Relaxed surfaces of HgBi2Se4 (R-3m)

Miller indices refer to the conventional cell with roughly a = 4.1 Å, c = 38.8 Å. A slab's termination, or an adsorbate's site, needn't be the most stable one. Unless it was free, the lattice is the bulk crystal's, which may come from another functional.

A (0001) slab (2 Bi, 1 Hg and 4 Se atoms), relaxed in r2SCAN+rVV10 with the first 3 atoms held:
7
Lattice="4.1483 0 0 -2.0742 3.5926 0 0 0 24.517" pbc="T T F"
Se 2.074 1.198 10.697
Hg 0 0 12.258
Se 0 2.395 13.82
Se 0 0 7.23
Bi 0 2.395 8.767
Bi 2.074 1.198 15.75
Se 0 0 17.287
